Relaxed structures: Pm-3m BaSnO3(110) on Ia-3d Y3Al5O12(110)

4 cells of BaSnO3(110) on 1 of Y3Al5O12(110), with [1-1-2] along [1-1-1]; the film is strained by +2.7% and +2.7% in the plane and −1.4% along its normal. The learned potential PET-MAD placed the film on the substrate, for up to three pairs of terminations. DFT then relaxed up to 6 Å on each side of the interface, with the rest of the substrate held and the rest of the film rigid, and the same atoms of each slab alone.

The interface (50 Al, 28 Ba, 204 O, 28 Sn and 30 Y atoms), relaxed in r2SCAN+rVV10:
340
Lattice="10.3752 0 0 -3.4584 9.7819 0 0 0 56" pbc="T T F"
O 2.892 2.296 7.112
O 6.026 1.923 7.211
Y 6.268 4.743 7.466
O -0.396 4.885 7.821
Al 4.393 2.214 7.878
O 2.365 5.058 7.889
Y 1.126 3.179 7.98
O 9.148 1.067 8.107
Al 7.525 1.707 8.2
O 2.607 8.514 8.219
Y 0.945 6.583 8.305
O 4.731 6.338 8.448
Al 4.174 7.964 8.514
O 7.617 3.453 8.649
O 4.798 3.785 8.64
O 7.456 6.003 8.559
O 1.243 1.221 9.194
Al -1.569 4.86 9.244
O 0.262 8.615 9.184
Al 3.474 4.933 9.319
Al 10.16 0.236 9.399
Al 1.756 9.605 9.438
O 5.304 8.722 9.569
O 6.725 1.007 9.661
O 4.188 1.4 9.668
O 2.338 3.563 10.006
O -0.522 6.25 10.069
Al 2.487 1.818 10.23
O -0.543 3.616 10.198
O 2.372 6.262 10.175
Y 6.206 6.728 10.304
Al -0.863 7.964 10.334
O -2.572 8.49 10.262
Y 6.189 3.144 10.465
O 4.669 4.9 10.878
O 7.504 4.935 10.906
O 9.819 0.797 11.113
O 2.14 9.021 11.128
Y 0.882 4.869 11.416
Y 7.756 0.021 11.548
Al 9.49 2.49 11.474
Al 2.604 7.348 11.523
O 7.802 2.295 11.945
O 4.287 7.559 11.928
O 2.281 1.379 11.957
O -0.493 8.421 12.047
O 5.27 2.787 12.525
Al 4.314 4.298 12.492
Al 7.79 5.514 12.529
Y -2.606 9.163 12.477
Y 4.281 0.581 12.556
O 6.797 6.979 12.555
O 0.138 3.12 12.754
O 1.591 6.662 12.754
O 2.621 3.998 12.897
O -0.892 5.784 12.897
O 6.45 0.593 13.418
O 5.654 9.189 13.418
Al 1.729 2.446 13.585
Al 6.917 2.446 13.585
Al 0 7.336 13.585
Al 5.188 7.336 13.585
O 7.383 4.298 13.754
O 4.721 5.483 13.754
O 0.837 0.893 14.274
O 0.892 8.889 14.274
O 3.321 1.771 14.417
O -1.592 8.011 14.417
Al 9.511 0.611 14.644
O 8.508 2.062 14.585
Y -0.865 4.28 14.644
Y 2.594 5.502 14.644
O 3.596 7.72 14.585
Al 2.594 9.171 14.644
O 1.263 3.517 15.106
O 0.467 6.264 15.106
O 6.025 2.625 15.274
O 6.08 7.157 15.274
Y 2.594 0 15.703
Al 4.323 2.446 15.703
Y 6.052 4.891 15.703
Al -2.594 7.336 15.703
O 3.925 4.11 16.133
O 8.18 5.672 16.133
O 9.209 0.083 16.3
O 2.895 9.699 16.3
Y 7.781 1.834 16.762
Al 0.865 3.057 16.762
O -0.837 3.518 16.821
O 2.567 6.264 16.821
Al 0.865 6.725 16.762
Y 4.323 7.948 16.762
O 4.021 1.276 16.989
O -2.292 8.506 16.989
O 1.166 1.358 17.132
O 0.563 8.424 17.132
O 7.054 3.833 17.653
O 5.05 5.949 17.653
Al 0 0 17.821
Al 5.188 0 17.821
Al -1.729 4.891 17.821
Al 3.458 4.891 17.821
O 1.867 3.833 17.989
O -0.138 5.949 17.989
O 6.354 1.358 18.51
O 5.751 8.424 18.51
O 9.209 1.276 18.653
O 2.895 8.506 18.653
O 4.35 3.518 18.821
O 7.754 6.264 18.821
Y 2.594 1.834 18.88
Al 6.052 3.057 18.88
Al 6.052 6.725 18.88
Y -0.865 7.948 18.88
O 4.021 0.083 19.342
O -2.292 9.699 19.342
O -1.263 4.11 19.51
O 2.992 5.672 19.51
Y 7.781 0 19.939
Al -0.865 2.446 19.939
Y 0.865 4.891 19.939
Al 2.594 7.336 19.939
O 0.837 2.625 20.368
O 0.892 7.157 20.368
O 6.45 3.517 20.536
O 5.654 6.264 20.536
Al 4.323 0.611 20.998
Y 4.323 4.28 20.998
Y 7.781 5.502 20.998
Al -2.594 9.171 20.998
O 3.321 2.062 21.057
O -1.592 7.72 21.057
O 8.508 1.771 21.225
O 3.596 8.011 21.225
O 6.025 0.893 21.368
O 6.08 8.889 21.368
O 2.196 4.298 21.889
O -0.467 5.483 21.889
Al 1.729 2.446 22.057
Al 6.917 2.446 22.057
Al 0 7.336 22.057
Al 5.188 7.336 22.057
O 1.263 0.593 22.225
O 0.467 9.189 22.225
O 7.822 3.997 22.742
O 4.29 5.788 22.751
O 5.323 3.133 22.893
O 6.785 6.673 22.866
Y 9.516 0.599 23.139
O 0.124 2.811 23.074
Al -0.846 4.29 23.133
Al 2.567 5.538 23.076
O 1.605 7.003 23.115
Y 2.595 9.149 23.123
O 7.377 1.35 23.547
O 4.699 8.349 23.625
O 2.608 2.256 23.734
O -0.883 7.562 23.723
Al -2.563 7.35 24.134
Y -0.9 9.776 24.142
Al 4.288 2.498 24.163
Y 6.095 4.897 24.173
O 4.667 0.811 24.55
O 2.276 4.901 24.666
O -2.978 8.989 24.657
O -0.522 4.861 24.759
Al 7.78 1.889 25.164
O 9.446 1.313 25.305
Y 0.866 3.048 25.275
Al 4.333 7.854 25.288
O 7.543 6.166 25.378
O 7.448 3.549 25.529
O 4.647 3.637 25.487
Y 0.89 6.664 25.451
O 2.687 8.512 25.465
O 4.702 6.17 25.736
Al 3.331 4.875 26.126
Al 5.064 0.14 26.157
O 1.625 1.012 26.183
Al -1.692 4.901 26.305
O 0.21 8.752 26.291
Al 0.08 0.006 26.414
O 6.683 1.141 26.353
O 5.385 8.659 26.473
O 2.483 3.38 26.877
O -0.56 3.554 26.916
O 2.299 6.029 27.01
O -0.687 6.313 27.055
Y 6.439 6.784 27.29
O 4.411 1.296 27.434
Al 2.704 1.72 27.404
Y 5.989 3.212 27.384
O -2.462 8.468 27.515
Al -0.756 7.987 27.585
O 7.384 4.892 27.698
Y 7.621 0.021 27.894
O 9.738 0.851 27.985
Al 9.298 2.558 28.203
O 7.566 2.116 28.8
O 4.482 4.071 28.852
Ba 1.597 4.64 28.951
O 2.142 1.576 29.096
O 2.67 9.074 29.244
O 5.711 6.831 29.324
O -0.095 8.029 29.279
O -0.748 3.648 29.54
Ba -2.044 6.324 30.345
Ba 4.741 1.717 30.382
Sn 4.896 5.309 30.389
Sn 1.577 7.801 30.388
Sn 1.082 0.766 30.518
O 3.044 6.427 30.543
Sn 8.21 2.905 30.722
O 6.637 4.19 30.704
Ba 4.862 8.806 30.805
O 9.631 1.334 30.941
O -2.694 8.813 31.49
O 7.124 1.61 31.837
O 0.386 6.639 31.767
O 2.284 1.522 31.938
O 4.022 4.043 31.858
O 5.607 6.555 32.04
O 2.045 8.994 31.977
O -1.398 4.083 32.174
Sn 3.065 2.917 33.301
Sn -0.337 5.359 33.303
Ba 3.051 6.455 33.33
Sn 6.464 0.468 33.377
O 4.745 1.651 33.413
O 1.364 4.13 33.428
Ba 6.476 4.148 33.406
O -2.081 6.624 33.375
Sn 6.567 7.735 33.391
Ba -0.389 8.985 33.366
O 4.855 9.045 33.372
Ba -0.375 1.793 33.521
O 2.206 1.679 34.796
O 7.393 1.679 34.796
O -1.253 4.124 34.796
O 3.935 4.124 34.796
O 0.476 6.569 34.796
O 5.664 6.569 34.796
O -2.982 9.015 34.796
O 2.206 9.015 34.796
Sn 1.341 0.456 36.233
O -0.388 1.679 36.233
Ba 4.799 1.679 36.233
Sn 8.258 2.901 36.233
Ba 1.341 4.124 36.233
O 6.529 4.124 36.233
Sn 4.799 5.347 36.233
Ba -2.118 6.569 36.233
O 3.07 6.569 36.233
Sn 1.341 7.792 36.233
O -0.388 9.015 36.233
Ba 4.799 9.015 36.233
O 2.206 1.679 37.669
O 7.393 1.679 37.669
O -1.253 4.124 37.669
O 3.935 4.124 37.669
O 0.476 6.569 37.669
O 5.664 6.569 37.669
O -2.982 9.015 37.669
O 2.206 9.015 37.669
Sn 6.529 0.456 39.106
Ba -0.388 1.679 39.106
O 4.799 1.679 39.106
Sn 3.07 2.901 39.106
O 1.341 4.124 39.106
Ba 6.529 4.124 39.106
Sn -0.388 5.347 39.106
O -2.118 6.569 39.106
Ba 3.07 6.569 39.106
Sn 6.529 7.792 39.106
Ba -0.388 9.015 39.106
O 4.799 9.015 39.106
O 2.206 1.679 40.543
O 7.393 1.679 40.543
O -1.253 4.124 40.543
O 3.935 4.124 40.543
O 0.476 6.569 40.543
O 5.664 6.569 40.543
O -2.982 9.015 40.543
O 2.206 9.015 40.543
Sn 1.341 0.456 41.98
O -0.388 1.679 41.98
Ba 4.799 1.679 41.98
Sn 8.258 2.901 41.98
Ba 1.341 4.124 41.98
O 6.529 4.124 41.98
Sn 4.799 5.347 41.98
Ba -2.118 6.569 41.98
O 3.07 6.569 41.98
Sn 1.341 7.792 41.98
O -0.388 9.015 41.98
Ba 4.799 9.015 41.98
O 2.206 1.679 43.416
O 7.393 1.679 43.416
O -1.253 4.124 43.416
O 3.935 4.124 43.416
O 0.476 6.569 43.416
O 5.664 6.569 43.416
O -2.982 9.015 43.416
O 2.206 9.015 43.416
Ba -0.408 1.655 44.81
Ba 6.509 4.101 44.81
Ba 3.051 6.546 44.81
Ba -0.408 8.992 44.81
Sn 6.522 0.446 44.866
O 4.81 1.693 44.874
Sn 3.064 2.891 44.866
O 1.351 4.139 44.874
Sn -0.395 5.337 44.866
O -2.107 6.584 44.874
Sn 6.522 7.782 44.866
O 4.81 9.03 44.874
O 2.117 1.551 46.085
O -1.341 3.997 46.085
O 5.576 6.442 46.085
O 2.117 8.887 46.085
O 7.274 1.508 46.532
O 3.815 3.953 46.532
O 0.357 6.399 46.532
O -3.102 8.844 46.532
Sn 1.363 0.487 47.629
Sn 8.28 2.932 47.629
Sn 4.822 5.378 47.629
Sn 1.363 7.823 47.629
O 9.839 1.471 47.654
O 6.38 3.916 47.654
O 2.922 6.362 47.654
O -0.537 8.807 47.654
Ba 4.674 1.502 47.879
Ba 1.216 3.947 47.879
Ba -2.243 6.393 47.879
Ba 4.674 8.838 47.879
O 2.227 1.709 48.879
O -1.232 4.154 48.879
O 5.685 6.599 48.879
O 2.226 9.045 48.879

The strained slab of Pm-3m BaSnO3(110) alone (28 Ba, 84 O and 28 Sn atoms), relaxed in r2SCAN+rVV10:
140
Lattice="10.3752 0 0 -3.4584 9.7819 0 0 0 33.6" pbc="T T F"
O 2.229 1.73 7.027
O -1.23 4.176 7.027
O 5.687 6.622 7.027
O 2.228 9.067 7.027
Ba 4.686 1.537 8.017
Ba 1.227 3.982 8.016
Ba -2.231 6.429 8.017
Ba 4.685 8.873 8.016
Sn 1.372 0.52 8.278
O -0.515 1.52 8.263
Sn 8.289 2.966 8.278
O 6.401 3.963 8.263
Sn 4.831 5.411 8.278
O 2.944 6.41 8.263
Sn 1.372 7.857 8.278
O -0.516 8.854 8.263
O 7.29 1.552 9.396
O 3.831 3.998 9.396
O 0.373 6.442 9.396
O -3.086 8.889 9.396
O 2.126 1.585 9.822
O -1.333 4.032 9.822
O 5.585 6.476 9.822
O 2.126 8.922 9.822
Sn 6.528 0.475 11.038
O 4.813 1.717 11.04
Sn 3.07 2.92 11.038
O 1.354 4.162 11.04
Sn -0.389 5.366 11.038
O -2.104 6.608 11.04
Sn 6.528 7.811 11.038
O 4.812 9.053 11.04
Ba -0.4 1.682 11.089
Ba 6.517 4.127 11.09
Ba 3.058 6.573 11.089
Ba -0.4 9.018 11.09
O 2.209 1.703 12.49
O 7.396 1.703 12.49
O -1.25 4.148 12.49
O 3.938 4.148 12.49
O 0.48 6.594 12.49
O 5.667 6.594 12.49
O -2.979 9.039 12.49
O 2.209 9.039 12.49
Sn 1.344 0.48 13.927
O -0.385 1.703 13.927
Ba 4.803 1.703 13.927
Sn 8.261 2.926 13.927
Ba 1.344 4.148 13.927
O 6.532 4.148 13.927
Sn 4.803 5.371 13.927
Ba -2.114 6.594 13.927
O 3.074 6.594 13.927
Sn 1.344 7.817 13.927
O -0.385 9.039 13.927
Ba 4.803 9.039 13.927
O 2.209 1.703 15.364
O 7.396 1.703 15.364
O -1.25 4.148 15.364
O 3.938 4.148 15.364
O 0.48 6.594 15.364
O 5.667 6.594 15.364
O -2.979 9.039 15.364
O 2.209 9.039 15.364
Sn 6.532 0.48 16.8
Ba -0.385 1.703 16.8
O 4.803 1.703 16.8
Sn 3.074 2.926 16.8
O 1.344 4.148 16.8
Ba 6.532 4.148 16.8
Sn -0.385 5.371 16.8
O -2.114 6.594 16.8
Ba 3.074 6.594 16.8
Sn 6.532 7.817 16.8
Ba -0.385 9.039 16.8
O 4.803 9.039 16.8
O 2.209 1.703 18.237
O 7.396 1.703 18.237
O -1.25 4.148 18.237
O 3.938 4.148 18.237
O 0.48 6.594 18.237
O 5.667 6.594 18.237
O -2.979 9.039 18.237
O 2.209 9.039 18.237
Sn 1.344 0.48 19.674
O -0.385 1.703 19.674
Ba 4.803 1.703 19.674
Sn 8.261 2.926 19.674
Ba 1.344 4.148 19.674
O 6.532 4.148 19.674
Sn 4.803 5.371 19.674
Ba -2.114 6.594 19.674
O 3.074 6.594 19.674
Sn 1.344 7.817 19.674
O -0.385 9.039 19.674
Ba 4.803 9.039 19.674
O 2.209 1.703 21.111
O 7.396 1.703 21.111
O -1.25 4.148 21.111
O 3.938 4.148 21.111
O 0.48 6.594 21.111
O 5.667 6.594 21.111
O -2.979 9.039 21.111
O 2.209 9.039 21.111
Ba -0.404 1.68 22.504
Ba 6.512 4.125 22.504
Ba 3.054 6.571 22.504
Ba -0.404 9.016 22.504
Sn 6.526 0.47 22.56
O 4.813 1.718 22.568
Sn 3.067 2.916 22.56
O 1.354 4.163 22.568
Sn -0.391 5.361 22.56
O -2.104 6.609 22.568
Sn 6.526 7.807 22.56
O 4.813 9.054 22.568
O 2.121 1.575 23.779
O -1.338 4.021 23.779
O 5.579 6.466 23.779
O 2.12 8.912 23.779
O 7.277 1.532 24.226
O 3.819 3.978 24.226
O 0.36 6.423 24.226
O -3.098 8.869 24.226
Sn 1.367 0.511 25.323
O 9.842 1.495 25.348
Sn 8.284 2.957 25.323
O 6.383 3.941 25.348
Sn 4.825 5.402 25.323
O 2.925 6.386 25.348
Sn 1.367 7.848 25.323
O -0.533 8.832 25.348
Ba 4.678 1.526 25.573
Ba 1.219 3.972 25.573
Ba -2.239 6.417 25.573
Ba 4.678 8.863 25.573
O 2.23 1.733 26.573
O -1.229 4.178 26.573
O 5.688 6.624 26.573
O 2.23 9.069 26.573
